Relaxed structures from a DFT study of Mn substituting for Ni at the (110) twin boundary in MnP-type NiSi

They can include metastable forms and reference structures, such as a clean host or a free molecule. Learned potentials proposed many of the starting structures, and made any amorphous part.

A slab (MnNi71Si72, net moment 4.5 μB), relaxed in r2SCAN with the first 24 atoms held:
144
Lattice="5.5689 6.1081 0 -5.5689 6.1081 0 0 0 37.12" pbc="T T F"
Si -1.821 2.359 17.306
Si -1.821 8.467 17.306
Ni 0.339 1.717 17.931
Ni -2.386 4.613 17.909
Ni 3.183 4.613 17.909
Ni 0.339 7.825 17.931
Si 1.032 3.9 18.268
Si 1.032 10.008 18.268
Si -3.737 6.305 18.835
Si 1.832 6.305 18.835
Ni -0.304 5.476 19.248
Ni -3.089 8.527 19.225
Ni 2.48 8.527 19.225
Ni -0.304 11.584 19.248
Si -0.96 3.261 19.644
Si -0.96 9.369 19.644
Si -1.754 6.962 20.218
Si 3.815 6.962 20.218
Ni -2.452 4.786 20.535
Ni 3.117 4.786 20.535
Ni 0.395 1.574 20.56
Ni 0.395 7.682 20.56
Si -4.607 5.432 21.175
Si 0.962 5.431 21.175
Si 3.915 5.532 6.508
Si -1.692 5.762 6.481
Mn -1.543 8.68 6.524
Ni 0.264 0.603 6.878
Ni -2.446 3.652 6.926
Ni 0.281 6.771 6.883
Si 1.034 8.872 7.037
Si 0.981 2.732 7.119
Si 1.759 5.165 7.45
Si -3.852 5.188 7.595
Ni -0.322 4.449 8.024
Ni 2.48 7.36 8.039
Ni -3.108 7.339 8.055
Ni -0.359 10.485 8.056
Si -0.943 6.702 8.707
Si 4.611 6.725 8.672
Si -1.828 2.966 8.961
Si -1.902 9.095 9.021
Ni 3.114 5.227 9.418
Ni 0.377 2.29 9.462
Ni -2.457 5.238 9.494
Ni 0.352 8.395 9.451
Si 0.936 4.54 9.947
Si 0.921 10.623 9.982
Si 1.897 6.987 10.321
Si -3.688 6.977 10.373
Ni 2.434 3.137 10.932
Ni -0.329 6.239 10.881
Ni 5.233 6.238 10.869
Ni 2.46 9.229 10.9
Si -0.92 2.392 11.375
Si -0.932 8.5 11.373
Si -1.858 4.837 11.772
Si 3.706 4.849 11.758
Ni 0.349 4.107 12.245
Ni 0.346 10.21 12.25
Ni -2.438 7.092 12.33
Ni 3.133 7.096 12.311
Si -4.632 6.365 12.776
Si 0.949 6.374 12.769
Si 1.853 2.699 13.183
Si 1.862 8.811 13.169
Ni -0.329 1.976 13.665
Ni -3.115 4.96 13.708
Ni 2.455 4.962 13.698
Ni -0.327 8.082 13.659
Si -0.921 4.234 14.149
Si -0.923 10.341 14.15
Si -1.83 6.659 14.603
Si 3.734 6.661 14.596
Ni -5.216 5.937 15.04
Ni 0.356 5.938 15.036
Ni -2.43 2.813 15.074
Ni -2.43 8.921 15.074
Si 0.942 2.056 15.611
Si 0.941 8.165 15.605
Si -3.678 4.532 15.969
Si 1.892 4.533 15.966
Ni -0.319 3.792 16.379
Ni -0.319 9.9 16.378
Ni -3.122 6.759 16.514
Ni 2.447 6.76 16.512
Si -0.885 6.076 17
Si 4.682 6.077 17
Si 1.897 3.034 21.468
Si 1.897 9.143 21.468
Ni -0.342 3.723 21.957
Ni -0.342 9.832 21.956
Ni -3.106 6.861 22.112
Ni 2.463 6.86 22.111
Si -0.892 1.495 22.507
Si -0.892 7.603 22.507
Si -1.838 5.13 22.864
Si 3.731 5.13 22.864
Ni -2.436 2.902 23.431
Ni -5.216 5.883 23.408
Ni 0.353 5.883 23.407
Ni -2.435 9.01 23.431
Si 0.954 3.628 23.864
Si 0.954 9.736 23.863
Si -3.718 7.315 24.341
Si 1.85 7.315 24.341
Ni -0.333 1.936 24.758
Ni -3.113 5.062 24.791
Ni 2.456 5.062 24.792
Ni -0.333 8.044 24.758
Si -0.927 5.799 25.323
Si 4.642 5.799 25.323
Si -1.86 3.34 25.685
Si -1.86 9.448 25.685
Ni 0.35 4.077 26.116
Ni 0.35 10.185 26.116
Ni -2.436 7.199 26.231
Ni 3.133 7.2 26.231
Si 0.909 1.817 26.721
Si 0.909 7.925 26.721
Si -3.727 5.487 27.081
Si 1.842 5.487 27.081
Ni 2.439 3.239 27.6
Ni -0.316 6.191 27.611
Ni 5.253 6.191 27.611
Ni 2.44 9.347 27.599
Si -0.971 3.976 27.993
Si -0.971 10.084 27.994
Si -1.795 7.629 28.521
Si 3.773 7.628 28.52
Ni 0.311 2.349 28.91
Ni -2.43 5.446 28.91
Ni 3.139 5.445 28.912
Ni 0.311 8.457 28.91
Si -4.502 6.296 29.511
Si 1.067 6.296 29.512
Si 1.749 3.905 29.875
Si 1.75 10.014 29.874
Ni -0.298 4.687 30.007
Ni -0.297 10.794 30.008
Ni -3.199 7.906 30.16
Ni 2.37 7.906 30.16
Si -1.511 3.046 30.622
Si -1.513 9.156 30.624

A slab (MnNi71Si72, net moment 3.7 μB), relaxed in r2SCAN with the first 24 atoms held:
144
Lattice="5.5689 6.1081 0 -5.5689 6.1081 0 0 0 37.12" pbc="T T F"
Si -1.821 2.359 17.306
Si -1.821 8.467 17.306
Ni 0.339 1.717 17.931
Ni -2.386 4.613 17.909
Ni 3.183 4.613 17.909
Ni 0.339 7.825 17.931
Si 1.032 3.9 18.268
Si 1.032 10.008 18.268
Si -3.737 6.305 18.835
Si 1.832 6.305 18.835
Ni -0.304 5.476 19.248
Ni -3.089 8.527 19.225
Ni 2.48 8.527 19.225
Ni -0.304 11.584 19.248
Si -0.96 3.261 19.644
Si -0.96 9.369 19.644
Si -1.754 6.962 20.218
Si 3.815 6.962 20.218
Ni -2.452 4.786 20.535
Ni 3.117 4.786 20.535
Ni 0.395 1.574 20.56
Ni 0.395 7.682 20.56
Si -4.607 5.432 21.175
Si 0.962 5.431 21.175
Si -1.679 5.714 6.491
Si 3.89 5.714 6.491
Ni 0.267 0.664 6.888
Ni -2.466 3.626 6.943
Ni 3.102 3.626 6.942
Ni 0.267 6.773 6.888
Si 0.972 2.782 7.089
Si 0.972 8.89 7.088
Si -3.855 5.217 7.542
Si 1.714 5.217 7.542
Ni -3.097 7.354 8.02
Ni 2.472 7.354 8.02
Ni -0.347 4.447 8.071
Ni -0.347 10.555 8.071
Si -0.967 6.738 8.691
Si 4.602 6.738 8.691
Si -1.86 2.967 8.978
Si -1.86 9.075 8.978
Ni 0.361 2.299 9.463
Ni -2.452 5.242 9.476
Ni 3.117 5.242 9.476
Ni 0.361 8.407 9.463
Si 0.935 4.534 9.973
Si 0.935 10.642 9.973
Si -3.681 6.992 10.336
Si 1.888 6.992 10.336
Ni 2.45 3.128 10.918
Ni -0.332 6.24 10.872
Ni 5.237 6.24 10.872
Ni 2.45 9.236 10.918
Si -0.926 2.393 11.379
Si -0.926 8.501 11.378
Si -1.857 4.842 11.763
Si 3.712 4.842 11.763
Ni 0.348 4.103 12.25
Ni -2.438 7.093 12.316
Ni 3.131 7.093 12.316
Ni 0.348 10.211 12.251
Si -4.627 6.368 12.77
Si 0.942 6.368 12.77
Si 1.856 2.696 13.176
Si 1.856 8.804 13.176
Ni -0.329 1.973 13.664
Ni -3.115 4.957 13.698
Ni 2.454 4.957 13.698
Ni -0.329 8.081 13.664
Si -0.923 4.231 14.151
Si -0.923 10.339 14.151
Si -1.835 6.656 14.596
Si 3.734 6.657 14.596
Ni -5.216 5.936 15.037
Ni 0.354 5.936 15.037
Ni -2.43 2.81 15.074
Ni -2.43 8.918 15.074
Si 0.942 2.055 15.608
Si 0.942 8.164 15.608
Si -3.677 4.532 15.966
Si 1.892 4.532 15.966
Ni -0.319 3.791 16.379
Ni -0.319 9.899 16.38
Ni -3.122 6.759 16.513
Ni 2.447 6.759 16.513
Si -0.886 6.076 16.999
Si 4.683 6.076 17
Si 1.895 3.036 21.463
Si 1.899 9.143 21.472
Ni -0.345 3.725 21.953
Ni -0.339 9.83 21.959
Ni -3.106 6.862 22.107
Ni 2.465 6.861 22.116
Si -0.893 1.5 22.511
Si -0.89 7.601 22.504
Si -1.842 5.129 22.863
Si 3.735 5.13 22.863
Ni -2.436 2.905 23.44
Ni -5.216 5.886 23.407
Ni 0.357 5.885 23.407
Ni -2.432 9.011 23.422
Si 0.953 3.625 23.855
Si 0.958 9.742 23.87
Si -3.722 7.322 24.331
Si 1.863 7.313 24.353
Ni -0.34 1.939 24.765
Ni -3.115 5.068 24.797
Ni 2.459 5.059 24.786
Ni -0.325 8.047 24.75
Si -0.942 5.801 25.303
Si 4.649 5.802 25.329
Si -1.878 3.337 25.712
Si -1.828 9.463 25.671
Ni 0.332 4.08 26.097
Ni 0.371 10.202 26.137
Ni -2.435 7.213 26.211
Ni 3.139 7.196 26.267
Si 0.933 1.837 26.701
Si 0.917 7.943 26.711
Si 1.798 5.5 27.038
Si -3.681 5.485 27.119
Ni 2.451 3.272 27.55
Ni -0.353 6.219 27.583
Ni 5.287 6.226 27.599
Ni 2.44 9.348 27.654
Si -0.931 3.984 28.019
Si -0.97 10.123 28.02
Si -1.853 7.62 28.5
Si 3.84 7.686 28.555
Ni 3.146 5.531 28.813
Ni 0.396 2.357 28.891
Ni 0.26 8.47 28.913
Ni -2.411 5.379 29.021
Si -4.473 6.296 29.48
Si 1.055 6.284 29.451
Si 1.964 3.894 29.873
Si 1.573 10.023 29.947
Ni -0.145 4.591 30.035
Ni 2.336 7.918 30.116
Ni -3.148 7.862 30.225
Mn -0.617 11.069 30.44
Si -1.702 3.263 30.604
Si -1.257 8.823 30.713
